Relaxed structures from a DFT study of one Ta atom on free-standing monolayer h-BN with a 21.8° tilt boundary of pentagons and heptagons, with N-N bonds

They can include metastable forms and reference structures, such as a clean host or a free molecule. Learned potentials proposed many of the starting structures, and made any amorphous part.

A slab (48 B, 48 N and 1 Ta atoms, net moment 1 μB), relaxed in r2SCAN+rVV10:
97
Lattice="13.253 0 0 0 19.338 0 0 0 14" pbc="T T F"
N 2.932 19.326 5.657
N 9.544 19.325 5.682
N 11.782 0.704 5.84
B 3.792 1.094 5.809
B 10.408 1.095 5.806
B 3.793 18.217 5.798
B 10.407 18.219 5.81
N 11.781 18.614 5.837
N 5.164 0.701 5.866
N 5.164 18.609 5.86
B 1.546 0.007 5.973
N 3.304 16.924 6.035
B 8.153 19.325 5.959
N 7.587 1.348 6.122
N 0.956 1.362 6.09
B 6.178 1.669 6.111
B 12.798 1.675 6.082
N 3.296 2.381 6.056
N 9.919 2.383 6.051
N 9.92 16.931 6.067
B 6.178 17.641 6.107
B 12.781 17.644 6.132
N 0.958 17.96 6.095
N 7.587 17.964 6.123
B 1.87 2.516 6.2
B 8.495 2.508 6.213
B 1.886 16.788 6.224
B 8.495 16.804 6.222
N 5.682 3.043 6.314
N 12.306 3.049 6.29
B 4.269 3.389 6.344
B 10.894 3.393 6.33
B 4.275 15.916 6.331
B 10.892 15.919 6.349
N 5.686 16.264 6.306
N 12.303 16.261 6.313
N 1.399 3.846 6.49
N 8.025 3.84 6.504
B 13.239 4.12 6.547
N 1.399 15.457 6.484
N 8.027 15.47 6.512
B 6.613 4.116 6.565
B 6.615 15.192 6.564
B 13.238 15.186 6.553
N 3.788 4.704 6.673
N 10.414 4.706 6.665
B 2.352 4.909 6.739
B 8.978 4.907 6.742
B 2.355 14.394 6.733
N 3.79 14.603 6.665
N 10.413 14.604 6.677
N 12.77 5.459 6.847
N 12.77 13.848 6.846
B 8.978 14.403 6.751
N 6.144 5.456 6.859
B 4.739 5.767 6.92
B 11.365 5.769 6.911
B 4.74 13.54 6.916
B 11.364 13.54 6.917
N 6.145 13.852 6.858
N 1.873 6.215 7.096
N 8.499 6.214 7.099
B 0.451 6.512 7.14
B 7.078 6.511 7.146
B 0.452 12.793 7.136
B 7.078 12.797 7.148
N 1.874 13.09 7.09
N 8.499 13.095 7.104
N 4.275 7.105 7.222
N 10.901 7.106 7.217
N 4.276 12.202 7.219
N 10.901 12.202 7.221
B 2.847 7.236 7.388
B 9.473 7.237 7.385
N 6.594 7.862 7.443
N 13.221 7.863 7.439
B 5.184 8.247 7.408
B 11.811 8.248 7.404
B 5.185 11.06 7.408
B 11.811 11.06 7.405
N 6.594 11.445 7.444
N 13.221 11.444 7.437
B 2.848 12.069 7.384
B 9.473 12.072 7.389
N 4.635 9.654 7.543
N 11.261 9.654 7.539
N 2.363 8.477 7.829
N 8.989 8.478 7.826
B 0.964 8.824 7.766
B 7.591 8.824 7.766
B 3.195 9.653 7.771
B 9.821 9.654 7.769
B 0.964 10.483 7.764
B 7.591 10.484 7.767
N 2.363 10.829 7.827
N 8.989 10.83 7.828
Ta 1.044 18.307 8.343

A slab (48 B, 48 N and 1 Ta atoms, net moment 1 μB), relaxed in r2SCAN+rVV10:
97
Lattice="13.253 0 0 0 19.338 0 0 0 14" pbc="T T F"
N 9.541 0.001 5.763
B 10.408 18.239 5.947
N 2.94 19.336 5.858
N 5.171 0.712 6.05
B 3.797 1.104 5.997
B 10.405 1.111 5.955
B 3.797 18.228 6.01
B 8.16 0.005 6.121
N 11.776 0.717 6.071
N 5.172 18.621 6.055
N 11.782 18.627 6.087
N 3.301 2.39 6.247
N 9.922 2.397 6.209
B 1.553 19.332 6.174
N 0.967 1.355 6.325
N 7.595 1.361 6.292
B 6.183 1.68 6.291
B 12.812 1.676 6.32
N 3.307 16.943 6.28
B 6.182 17.66 6.329
N 7.594 17.986 6.35
B 1.875 2.514 6.41
B 8.499 2.524 6.377
N 9.934 16.976 6.389
N 1.006 17.997 6.391
N 12.313 3.05 6.509
N 5.688 3.054 6.493
B 4.274 3.398 6.53
B 10.901 3.397 6.527
B 1.883 16.836 6.477
B 8.488 16.835 6.513
B 4.276 15.94 6.586
B 10.903 15.914 6.611
N 5.69 16.285 6.551
N 12.302 16.294 6.646
B 12.845 17.734 6.644
N 1.405 3.848 6.7
N 8.031 3.852 6.681
B 6.618 4.127 6.745
B 13.246 4.123 6.761
B 6.617 15.213 6.813
N 1.404 15.504 6.815
N 8.032 15.494 6.769
N 3.794 4.713 6.863
N 10.42 4.709 6.865
B 2.358 4.914 6.937
B 8.984 4.915 6.931
N 3.793 14.63 6.939
N 10.413 14.598 6.887
B 0 15.215 6.882
N 6.15 5.466 7.044
B 2.357 14.431 7.03
B 8.978 14.412 6.981
N 12.776 5.463 7.055
B 4.744 5.776 7.107
B 11.371 5.772 7.117
N 6.149 13.87 7.099
N 12.776 13.871 7.129
B 11.371 13.545 7.153
B 4.742 13.562 7.169
N 1.879 6.222 7.291
N 8.505 6.221 7.291
B 0.458 6.518 7.341
B 7.083 6.519 7.335
N 8.501 13.105 7.324
N 4.28 7.115 7.411
N 10.907 7.11 7.421
N 10.907 12.208 7.441
B 0.459 12.812 7.405
B 7.079 12.81 7.374
N 1.878 13.118 7.37
N 4.28 12.22 7.462
B 2.853 7.244 7.577
B 9.479 7.242 7.583
N 6.599 7.871 7.634
N 13.226 7.869 7.639
B 5.19 8.257 7.602
B 11.817 8.252 7.61
B 5.188 11.072 7.627
B 11.818 11.066 7.628
B 2.853 12.088 7.631
B 9.477 12.078 7.601
N 4.641 9.664 7.745
N 11.268 9.659 7.749
N 6.598 11.456 7.658
N 13.226 11.456 7.674
N 2.368 8.486 8.017
N 8.994 8.484 8.022
B 0.97 8.831 7.963
B 7.595 8.831 7.961
B 3.2 9.662 7.972
B 9.826 9.659 7.971
B 0.971 10.49 7.981
B 7.594 10.49 7.969
N 2.369 10.837 8.044
N 8.993 10.835 8.03
Ta 11.288 17.764 8.237

A slab (48 B, 48 N and 1 Ta atoms, net moment 1 μB), relaxed in r2SCAN+rVV10:
97
Lattice="13.253 0 0 0 19.338 0 0 0 14" pbc="T T F"
N 9.561 0.001 5.926
B 10.425 1.113 6.015
B 3.82 18.23 5.963
N 5.192 18.624 5.992
N 2.937 19.326 5.982
N 5.175 0.715 6.061
N 11.796 0.722 6.063
B 3.804 1.108 6.089
B 10.423 18.236 6.069
N 11.799 18.629 6.101
B 8.166 0.005 6.166
B 12.809 1.718 6.245
N 9.928 2.408 6.205
N 0.949 1.419 6.27
N 7.597 1.369 6.29
B 6.191 1.691 6.29
N 3.302 2.393 6.297
B 1.852 16.761 6.29
N 3.306 16.939 6.255
N 9.93 16.947 6.302
B 12.798 17.635 6.287
B 6.195 17.652 6.286
N 0.966 17.939 6.26
N 7.598 17.978 6.332
B 1.521 0.042 6.372
B 1.864 2.548 6.381
B 8.506 2.533 6.368
N 12.307 3.095 6.414
B 8.505 16.818 6.437
N 5.69 3.062 6.496
B 4.276 3.41 6.536
B 10.899 3.43 6.46
N 1.398 15.419 6.527
B 4.29 15.915 6.527
B 10.898 15.923 6.538
N 5.694 16.275 6.488
N 12.31 16.258 6.467
N 1.403 3.892 6.615
N 8.033 3.867 6.651
B 6.621 4.14 6.729
B 13.242 4.164 6.665
B 6.624 15.2 6.749
B 13.238 15.167 6.652
N 8.033 15.48 6.705
N 3.795 4.733 6.83
N 10.417 4.743 6.791
B 2.358 14.376 6.827
N 3.797 14.597 6.796
B 2.358 4.944 6.883
B 8.984 4.938 6.885
B 8.984 14.41 6.94
N 10.418 14.607 6.853
N 6.151 5.479 7.025
N 12.774 5.501 6.972
B 11.369 5.803 7.046
N 12.772 13.836 6.971
N 6.152 13.86 7.038
B 4.745 5.792 7.085
B 4.748 13.539 7.072
B 11.367 13.538 7.078
N 1.879 6.247 7.25
N 1.879 13.082 7.211
N 8.505 6.239 7.259
B 0.457 6.543 7.292
B 7.084 6.533 7.316
B 0.456 12.787 7.27
B 7.084 12.807 7.34
N 8.504 13.105 7.298
N 4.281 7.127 7.397
N 10.905 7.133 7.378
N 4.282 12.206 7.378
N 10.904 12.208 7.404
B 2.854 12.072 7.54
B 2.853 7.259 7.567
B 9.479 7.258 7.559
N 6.601 7.881 7.628
N 13.226 7.887 7.618
B 5.191 8.264 7.594
B 11.816 8.268 7.582
B 5.192 11.069 7.592
B 11.815 11.067 7.586
N 13.227 11.448 7.604
N 6.6 11.457 7.641
B 9.478 12.081 7.587
N 4.641 9.668 7.735
N 11.264 9.669 7.731
N 2.369 8.492 8.034
N 8.995 8.491 8.027
B 0.97 8.839 7.967
B 7.596 8.838 7.968
B 3.201 9.667 7.971
B 9.825 9.667 7.973
B 0.97 10.496 7.956
B 7.596 10.497 7.976
N 2.369 10.845 8.017
N 8.995 10.844 8.039
Ta 2.489 18.308 8.074

A slab (48 B, 48 N and 1 Ta atoms, net moment 1 μB), relaxed in r2SCAN+rVV10:
97
Lattice="13.253 0 0 0 19.338 0 0 0 14" pbc="T T F"
Ta 1.823 1.182 5.02
N 2.942 0.015 6.692
N 9.561 0.004 6.844
B 1.462 19.284 6.79
B 3.801 18.226 6.853
N 5.173 0.711 7.046
N 11.803 0.717 6.983
B 3.808 1.105 6.962
B 10.425 1.111 6.952
B 10.426 18.234 6.967
N 5.168 18.622 6.987
N 11.799 18.622 6.992
B 8.168 0.004 7.108
N 3.304 16.937 7.091
N 0.977 1.391 7.194
B 12.808 1.704 7.194
N 3.308 2.4 7.189
N 9.934 2.402 7.184
N 9.929 16.948 7.209
B 12.814 17.634 7.202
B 6.186 17.654 7.238
N 0.961 17.929 7.176
N 7.599 1.367 7.26
B 6.191 1.684 7.262
B 8.509 2.527 7.347
B 1.872 16.801 7.278
N 7.594 17.983 7.268
B 1.877 2.544 7.361
N 12.318 3.075 7.417
B 4.276 15.935 7.423
N 5.691 16.28 7.419
N 12.311 16.267 7.425
B 8.505 16.822 7.362
N 5.694 3.061 7.457
B 4.286 3.414 7.483
B 10.905 3.416 7.46
B 10.902 15.931 7.477
N 8.038 3.86 7.639
N 1.409 15.471 7.598
N 8.034 15.488 7.645
N 1.41 3.867 7.669
B 6.627 4.136 7.704
B 13.249 4.144 7.698
B 6.622 15.209 7.687
B 13.249 15.199 7.67
N 3.8 4.722 7.822
N 10.425 4.728 7.8
B 2.361 14.412 7.847
N 3.797 14.622 7.773
N 10.421 14.618 7.809
B 2.364 4.931 7.903
B 8.989 4.928 7.878
B 8.986 14.42 7.884
N 6.156 5.476 7.998
N 12.781 5.481 7.997
B 4.747 13.561 8.035
N 6.153 13.869 7.981
N 12.779 13.861 7.978
B 4.751 5.788 8.066
B 11.375 5.791 8.053
B 11.374 13.556 8.05
N 8.51 6.234 8.237
N 1.883 13.108 8.217
N 8.507 13.113 8.239
N 1.884 6.235 8.256
B 0.462 6.533 8.296
B 7.089 6.532 8.284
N 4.284 12.222 8.346
B 0.462 12.811 8.269
B 7.086 12.816 8.279
N 4.286 7.124 8.37
N 10.911 7.127 8.361
N 10.91 12.219 8.36
B 2.859 7.258 8.541
B 9.484 7.257 8.527
B 5.195 8.269 8.55
B 5.194 11.082 8.541
B 11.821 11.079 8.547
B 2.857 12.09 8.513
B 9.482 12.091 8.528
N 6.605 7.883 8.581
N 13.231 7.883 8.594
B 11.821 8.269 8.552
N 6.603 11.465 8.579
N 13.231 11.462 8.578
N 4.646 9.674 8.681
N 11.271 9.673 8.686
B 0.975 8.845 8.918
B 7.6 8.844 8.907
B 3.205 9.676 8.914
B 9.83 9.674 8.914
B 0.975 10.504 8.908
B 7.599 10.504 8.907
N 2.375 8.499 8.98
N 8.999 8.497 8.97
N 8.998 10.849 8.97
N 2.374 10.851 8.965

A slab (48 B, 48 N and 1 Ta atoms, net moment 1 μB), relaxed in r2SCAN+rVV10:
97
Lattice="13.253 0 0 0 19.338 0 0 0 14" pbc="T T F"
Ta 0.077 18.435 5.07
N 2.936 0.015 6.547
B 1.472 0.046 6.624
N 9.561 0.007 6.722
B 3.782 1.117 6.778
B 10.416 18.231 6.775
B 3.775 18.257 6.801
N 11.837 18.633 6.771
N 5.162 0.726 6.908
N 5.157 18.637 6.926
B 8.162 0.006 7.023
N 11.795 0.733 6.994
B 10.419 1.107 6.959
N 0.971 1.413 7.123
N 3.304 2.415 7.051
N 3.292 16.958 7.092
N 9.935 16.953 7.079
N 7.593 1.356 7.229
B 6.175 1.683 7.188
B 12.834 1.713 7.209
B 6.171 17.674 7.168
N 0.951 17.969 7.165
N 7.592 17.986 7.165
N 9.928 2.376 7.27
B 1.879 2.542 7.251
B 1.881 16.817 7.293
B 8.499 16.83 7.261
B 12.808 17.632 7.267
B 8.498 2.513 7.374
N 5.69 3.062 7.39
B 4.272 3.407 7.395
B 4.267 15.958 7.418
N 5.682 16.297 7.381
N 12.314 3.061 7.485
B 10.904 3.393 7.543
B 10.891 15.946 7.458
N 12.3 16.29 7.506
N 1.41 3.867 7.608
B 6.614 15.228 7.643
N 8.031 15.503 7.581
N 8.031 3.847 7.656
B 0 4.135 7.708
B 6.617 4.129 7.674
B 13.246 15.222 7.743
N 1.404 15.506 7.661
N 3.796 4.722 7.758
B 2.361 4.928 7.844
B 8.976 14.434 7.843
N 3.79 14.647 7.786
N 10.413 14.641 7.8
N 10.42 4.709 7.858
B 8.983 4.913 7.906
N 6.148 13.887 7.947
B 2.359 14.438 7.887
N 6.151 5.473 7.961
N 12.778 5.473 8.009
B 4.744 5.784 8.011
B 4.742 13.579 8.022
N 12.775 13.887 8.026
B 11.373 5.779 8.08
B 11.367 13.577 8.064
N 1.882 6.236 8.21
N 8.505 6.227 8.235
B 7.079 12.829 8.233
N 1.878 13.132 8.245
N 8.501 13.127 8.196
B 0.461 6.532 8.271
B 7.082 6.527 8.256
N 4.282 7.127 8.312
N 4.279 12.239 8.326
N 10.905 12.237 8.345
B 0.458 12.829 8.295
N 10.908 7.123 8.36
B 2.856 7.26 8.483
B 9.478 7.255 8.511
N 6.599 7.884 8.534
B 5.19 8.27 8.494
B 11.817 8.269 8.53
B 5.188 11.09 8.496
B 11.816 11.089 8.53
N 6.597 11.476 8.521
B 2.854 12.104 8.506
B 9.475 12.103 8.487
N 13.228 7.887 8.56
N 4.642 9.682 8.626
N 13.226 11.475 8.573
N 11.267 9.681 8.654
B 7.592 8.85 8.848
B 7.591 10.51 8.84
N 2.372 8.505 8.918
N 8.991 8.506 8.919
B 0.974 8.85 8.869
B 3.203 9.68 8.861
B 9.823 9.681 8.864
B 0.973 10.509 8.877
N 2.372 10.856 8.93
N 8.989 10.857 8.907

A slab (48 B, 48 N and 1 Ta atoms, net moment 1 μB), relaxed in r2SCAN+rVV10:
97
Lattice="13.253 0 0 0 19.338 0 0 0 14" pbc="T T F"
Ta 0.077 0.926 5.071
N 2.936 19.328 6.54
B 1.472 19.298 6.619
N 9.561 19.335 6.712
N 11.838 0.708 6.771
B 3.775 1.084 6.798
B 10.416 1.11 6.776
B 3.782 18.225 6.766
N 5.158 0.703 6.921
B 10.419 18.233 6.94
N 5.162 18.614 6.896
N 3.304 16.925 7.033
N 11.795 18.607 6.98
B 8.162 19.334 7.013
N 3.292 2.381 7.096
N 9.935 2.386 7.088
N 0.971 17.928 7.107
N 0.952 1.369 7.169
N 7.593 1.353 7.163
B 6.171 1.666 7.166
B 1.879 16.798 7.232
N 9.928 16.962 7.243
B 12.834 17.627 7.191
B 6.176 17.656 7.171
N 7.593 17.983 7.212
B 12.808 1.705 7.273
B 1.882 2.522 7.298
B 8.499 2.509 7.266
N 5.683 3.042 7.384
B 4.268 3.381 7.423
B 4.272 15.932 7.374
N 5.69 16.277 7.37
B 8.499 16.826 7.351
N 12.3 3.047 7.517
B 10.892 3.391 7.469
B 10.904 15.944 7.515
N 12.314 16.276 7.46
N 8.031 3.836 7.588
B 6.614 4.111 7.648
N 1.41 15.471 7.583
N 8.031 15.491 7.631
N 1.404 3.831 7.67
N 3.796 14.617 7.734
B 0 15.202 7.681
B 6.617 15.21 7.651
B 13.247 4.114 7.753
N 3.79 4.691 7.793
N 10.414 4.696 7.811
B 2.361 14.41 7.818
N 10.42 14.628 7.83
B 2.359 4.9 7.895
B 8.977 4.904 7.852
N 6.151 13.865 7.938
B 8.984 14.425 7.879
N 12.775 5.449 8.036
N 6.148 5.451 7.953
B 4.742 5.759 8.028
B 4.744 13.555 7.988
N 12.778 13.864 7.981
B 11.368 5.76 8.073
B 11.373 13.558 8.053
N 8.501 6.211 8.204
B 7.079 6.509 8.238
B 0.461 12.806 8.245
B 7.083 12.811 8.233
N 1.882 13.102 8.183
N 8.505 13.111 8.209
N 1.879 6.206 8.253
B 0.458 6.509 8.302
N 4.279 7.1 8.329
N 4.282 12.212 8.29
N 10.908 12.215 8.337
N 10.905 7.102 8.35
B 2.855 7.236 8.51
B 9.475 7.236 8.492
N 6.597 7.863 8.522
B 5.188 8.249 8.494
B 11.816 8.25 8.529
B 5.19 11.07 8.478
B 11.817 11.07 8.512
N 6.599 11.455 8.515
N 13.228 11.452 8.538
B 2.856 12.079 8.46
B 9.478 12.084 8.488
N 13.226 7.864 8.575
N 4.642 9.658 8.617
N 11.267 9.658 8.644
B 7.592 8.83 8.836
B 7.593 10.49 8.834
N 2.372 8.484 8.929
N 8.989 8.484 8.907
B 0.973 8.831 8.873
B 3.203 9.661 8.851
B 9.823 9.66 8.855
B 0.974 10.491 8.853
N 2.372 10.836 8.899
N 8.991 10.834 8.902

A slab (48 B, 48 N and 1 Ta atoms, net moment 3 μB), relaxed in r2SCAN+rVV10:
97
Lattice="13.253 0 0 0 19.338 0 0 0 14" pbc="T T F"
B 1.001 10.438 5.029
N 2.407 10.777 4.966
N 8.971 8.446 5.13
N 8.994 10.802 5.104
N 2.385 8.427 5.186
B 0.987 8.786 5.163
B 7.575 8.793 5.226
B 3.222 9.604 5.159
B 9.815 9.622 5.155
B 7.598 10.456 5.202
N 11.262 9.629 5.347
N 13.247 11.405 5.317
N 4.652 9.626 5.443
B 11.83 11.034 5.426
B 2.897 12.034 5.365
B 11.806 8.234 5.54
B 5.214 11.039 5.511
N 6.622 11.433 5.513
B 9.493 12.053 5.51
B 9.449 7.208 5.585
N 6.582 7.835 5.597
N 13.225 7.867 5.554
N 4.317 12.195 5.588
N 10.925 12.181 5.635
B 0.491 12.752 5.597
N 1.919 13.055 5.605
B 5.181 8.224 5.671
N 10.881 7.1 5.759
B 2.849 7.235 5.774
B 7.117 12.797 5.762
N 8.536 13.094 5.803
N 8.465 6.19 5.904
B 7.047 6.486 5.924
B 4.798 13.542 5.876
B 11.393 13.515 5.946
N 12.808 13.786 5.943
B 0.45 6.569 6.022
N 4.269 7.102 5.977
N 6.2 13.875 6.002
B 2.419 14.34 5.995
N 3.851 14.607 6.068
B 11.334 5.808 6.214
N 1.867 6.257 6.161
B 9.019 14.402 6.18
B 8.929 4.904 6.336
N 6.12 5.45 6.33
N 10.449 14.586 6.264
B 0.039 15.075 6.342
B 6.684 15.226 6.319
N 1.458 15.341 6.34
N 12.748 5.575 6.405
B 4.718 5.773 6.367
N 8.1 15.498 6.448
B 4.344 15.924 6.435
N 10.359 4.755 6.487
N 5.75 16.307 6.536
N 7.991 3.827 6.63
B 6.574 4.108 6.656
B 2.335 5.014 6.733
B 10.929 15.866 6.722
N 3.766 4.748 6.786
N 12.358 16.077 6.785
B 1.951 16.606 6.753
B 8.585 16.824 6.848
N 3.352 16.897 6.75
B 6.229 17.688 6.869
B 8.478 2.519 7.028
N 5.645 3.052 7.035
B 13.209 4.372 7.035
N 7.669 17.985 7.004
N 7.598 1.331 7.144
B 10.805 3.552 7.109
N 10.018 16.946 7.081
B 3.784 18.197 7.088
N 5.15 18.63 7.078
B 6.155 1.662 7.165
B 4.218 3.414 7.164
N 1.365 4.066 7.232
N 1.029 17.588 7.226
N 5.092 0.71 7.331
N 9.88 2.458 7.349
B 8.275 19.327 7.292
B 12.861 17.289 7.351
N 12.201 3.453 7.457
N 2.867 19.235 7.467
B 3.688 1.082 7.553
N 3.224 2.441 7.635
B 1.491 18.875 7.648
N 9.69 -0.001 7.72
B 10.567 18.167 7.652
B 1.79 2.8 7.83
B 10.394 1.257 7.938
N 11.99 18.217 8.02
B 12.626 2.369 8.243
N 0.763 2.025 8.535
N 11.642 1.374 8.632
Ta 13.152 0.222 9.034

A slab (48 B, 48 N and 1 Ta atoms, net moment 3 μB), relaxed in r2SCAN+rVV10:
97
Lattice="13.253 0 0 0 19.338 0 0 0 14" pbc="T T F"
Ta 13.143 0.269 4.962
N 11.638 1.409 5.411
N 0.757 2.058 5.511
B 12.622 2.392 5.821
N 11.981 18.232 5.936
B 10.39 1.277 6.103
B 1.786 2.816 6.231
N 9.687 0.015 6.288
B 10.562 18.179 6.319
B 1.491 18.883 6.312
N 3.22 2.454 6.417
B 3.684 1.093 6.464
N 2.866 19.241 6.506
N 12.2 3.455 6.636
B 12.857 17.285 6.57
N 5.089 0.718 6.683
N 9.879 2.464 6.721
N 1.03 17.577 6.681
B 8.273 19.336 6.716
N 7.595 1.338 6.891
B 6.152 1.668 6.873
B 4.215 3.42 6.903
N 1.362 4.07 6.856
N 10.015 16.948 6.872
B 3.784 18.194 6.856
N 5.148 18.632 6.894
B 8.475 2.523 7.034
N 5.642 3.056 7.028
B 10.803 3.552 6.981
N 7.668 17.989 6.979
B 13.208 4.372 7.063
N 12.357 16.066 7.125
B 1.952 16.591 7.145
B 8.584 16.826 7.117
B 6.227 17.689 7.1
B 10.928 15.861 7.211
N 3.353 16.885 7.156
N 3.763 4.75 7.297
N 7.988 3.826 7.45
B 6.571 4.108 7.419
B 2.333 5.015 7.357
N 5.75 16.304 7.411
N 8.099 15.498 7.512
B 4.343 15.916 7.489
N 10.357 4.751 7.613
B 0.039 15.063 7.565
B 6.683 15.225 7.637
N 1.458 15.326 7.557
N 6.118 5.45 7.75
N 12.747 5.571 7.699
B 4.716 5.774 7.714
N 10.449 14.583 7.678
B 8.926 4.902 7.755
B 9.019 14.402 7.777
B 11.332 5.805 7.884
N 1.866 6.256 7.935
B 2.418 14.331 7.921
N 3.849 14.6 7.856
B 11.391 13.513 7.999
N 12.807 13.779 7.981
N 6.2 13.875 7.96
B 0.449 6.568 8.073
N 4.267 7.105 8.1
B 4.798 13.541 8.077
N 8.463 6.191 8.182
B 7.045 6.488 8.154
B 7.117 12.801 8.216
N 8.536 13.098 8.168
N 10.879 7.102 8.323
B 2.848 7.239 8.309
N 10.924 12.185 8.339
B 0.49 12.752 8.347
N 1.918 13.053 8.332
B 5.18 8.229 8.387
N 4.316 12.199 8.386
B 9.446 7.213 8.491
N 6.58 7.841 8.466
N 13.223 7.873 8.522
B 11.804 8.24 8.523
B 5.213 11.046 8.492
N 6.621 11.441 8.486
B 9.493 12.06 8.473
N 4.651 9.635 8.591
B 11.829 11.041 8.569
B 2.895 12.041 8.605
N 11.26 9.638 8.683
N 13.246 11.412 8.663
B 7.573 8.805 8.821
B 7.597 10.47 8.814
N 2.385 8.439 8.883
N 8.969 8.459 8.924
B 0.986 8.799 8.894
B 3.221 9.618 8.878
B 9.813 9.635 8.876
N 8.993 10.817 8.903
B 0.999 10.454 8.982
N 2.406 10.795 9.038

A slab (48 B, 48 N and 1 Ta atoms, net moment 3 μB), relaxed in r2SCAN+rVV10:
97
Lattice="13.253 0 0 0 19.338 0 0 0 14" pbc="T T F"
N 2.932 0.012 5.658
N 9.544 0.012 5.682
N 11.782 0.729 5.836
B 3.791 1.119 5.812
B 10.407 1.12 5.803
B 3.793 18.241 5.799
B 10.407 18.244 5.813
N 11.78 18.639 5.836
N 5.163 0.725 5.868
N 5.163 18.634 5.861
B 1.546 0.032 5.974
B 8.153 0.012 5.96
N 9.918 2.408 6.046
N 3.304 16.948 6.034
N 0.955 1.386 6.091
N 7.587 1.373 6.121
B 6.177 1.693 6.112
B 12.798 1.7 6.08
N 3.295 2.405 6.059
N 9.92 16.957 6.074
B 6.178 17.666 6.109
B 12.781 17.67 6.136
N 0.958 17.984 6.095
N 7.586 17.989 6.127
B 1.87 2.54 6.202
B 8.494 2.533 6.21
B 1.886 16.812 6.221
B 8.495 16.83 6.227
N 5.681 3.068 6.315
N 12.305 3.074 6.288
B 4.269 3.413 6.346
B 10.893 3.418 6.326
B 4.275 15.941 6.332
N 5.685 16.289 6.308
N 12.303 16.286 6.317
B 10.891 15.945 6.355
N 1.398 3.871 6.49
N 8.025 3.865 6.502
B 13.238 4.145 6.546
N 1.399 15.481 6.484
N 8.026 15.496 6.517
B 6.613 4.141 6.564
B 6.615 15.217 6.568
B 13.237 15.211 6.556
N 3.787 4.728 6.674
N 10.413 4.731 6.662
B 2.352 4.934 6.74
B 8.978 4.932 6.74
B 2.354 14.419 6.732
N 3.789 14.627 6.664
N 10.413 14.63 6.683
N 12.77 5.484 6.846
N 12.77 13.873 6.849
B 8.977 14.428 6.756
N 6.144 5.481 6.859
B 4.738 5.792 6.921
B 11.364 5.794 6.91
B 4.74 13.565 6.917
B 11.364 13.565 6.921
N 6.145 13.877 6.861
N 1.872 6.239 7.097
N 8.499 6.239 7.098
B 0.451 6.537 7.14
B 7.077 6.536 7.146
B 0.452 12.818 7.138
N 1.873 13.114 7.091
N 8.499 13.12 7.109
N 4.274 7.13 7.223
N 10.901 7.131 7.216
N 4.275 12.226 7.22
N 10.901 12.228 7.225
B 7.078 12.822 7.152
B 2.846 7.261 7.388
B 9.473 7.261 7.385
N 6.594 7.887 7.443
N 13.22 7.888 7.44
B 5.184 8.272 7.409
B 11.81 8.273 7.404
B 5.184 11.084 7.409
B 11.81 11.084 7.407
N 6.594 11.47 7.446
N 13.221 11.469 7.438
B 2.848 12.094 7.384
B 9.473 12.097 7.393
N 4.635 9.678 7.543
N 11.261 9.679 7.541
N 2.362 8.502 7.83
N 8.989 8.502 7.826
B 0.964 8.848 7.767
B 7.59 8.849 7.766
B 3.194 9.678 7.772
B 9.821 9.678 7.771
B 0.964 10.508 7.765
B 7.59 10.508 7.769
N 2.362 10.854 7.828
N 8.989 10.854 7.831
Ta 1.031 18.344 8.342

A slab (48 B and 48 N atoms), relaxed in r2SCAN+rVV10:
96
Lattice="13.253 0 0 0 19.338 0 0 0 14" pbc="T T F"
N 2.372 8.49 5.936
N 8.997 8.491 5.948
B 0.973 8.836 6
B 7.598 8.837 6.011
B 3.203 9.666 6.003
B 9.829 9.667 6.005
B 0.973 10.496 6.009
B 7.599 10.496 6.013
N 2.372 10.843 5.95
N 8.997 10.843 5.951
N 4.643 9.666 6.236
N 11.27 9.666 6.233
N 6.602 7.876 6.337
N 13.229 7.874 6.321
N 6.603 11.455 6.345
N 13.23 11.455 6.34
B 2.856 7.248 6.375
B 9.481 7.249 6.388
B 5.192 8.26 6.368
B 11.819 8.259 6.361
B 5.193 11.071 6.378
B 11.82 11.07 6.373
B 2.856 12.081 6.4
B 9.482 12.082 6.4
N 4.283 7.117 6.548
N 10.91 7.118 6.549
B 0.46 6.521 6.612
B 7.086 6.525 6.635
N 4.283 12.211 6.57
N 10.91 12.211 6.566
B 0.46 12.805 6.643
B 7.087 12.805 6.649
N 1.881 6.224 6.657
N 8.507 6.228 6.68
N 1.881 13.102 6.691
N 8.508 13.102 6.695
B 11.373 5.779 6.844
N 6.152 5.471 6.922
N 12.779 5.467 6.897
B 4.747 5.78 6.852
B 4.747 13.548 6.878
B 11.374 13.548 6.872
N 6.153 13.858 6.943
N 12.779 13.859 6.933
B 2.36 4.916 7.009
B 8.986 4.919 7.03
B 2.361 14.409 7.047
N 3.796 4.715 7.088
N 10.423 4.716 7.092
B 8.987 14.409 7.052
N 3.796 14.611 7.123
N 10.423 14.611 7.12
N 1.407 3.848 7.241
B 6.621 4.13 7.215
B 13.248 4.125 7.185
B 6.621 15.199 7.237
B 13.248 15.199 7.223
N 8.033 3.854 7.274
N 1.407 15.476 7.282
N 8.033 15.475 7.294
N 12.316 3.053 7.435
B 4.277 3.4 7.414
B 10.904 3.4 7.411
B 4.277 15.926 7.448
B 10.904 15.927 7.44
B 1.876 2.515 7.528
N 5.69 3.055 7.459
N 5.69 16.273 7.484
N 12.317 16.273 7.467
N 0.968 1.355 7.623
B 12.811 1.678 7.632
B 8.503 2.518 7.555
B 1.877 16.811 7.562
B 8.503 16.81 7.574
N 0.968 17.971 7.645
N 7.594 1.358 7.655
B 6.184 1.679 7.66
N 3.301 2.389 7.683
N 9.929 2.391 7.694
N 3.302 16.937 7.719
N 9.929 16.937 7.717
B 6.184 17.65 7.675
B 12.811 17.65 7.654
N 7.594 17.971 7.665
B 1.536 19.333 7.792
B 8.163 19.334 7.812
N 5.166 0.711 7.888
N 11.794 0.711 7.869
B 3.793 1.103 7.925
B 10.422 1.103 7.924
B 3.793 18.227 7.943
B 10.422 18.228 7.936
N 5.167 18.62 7.899
N 11.794 18.62 7.876
N 2.929 19.335 8.058
N 9.559 19.335 8.064
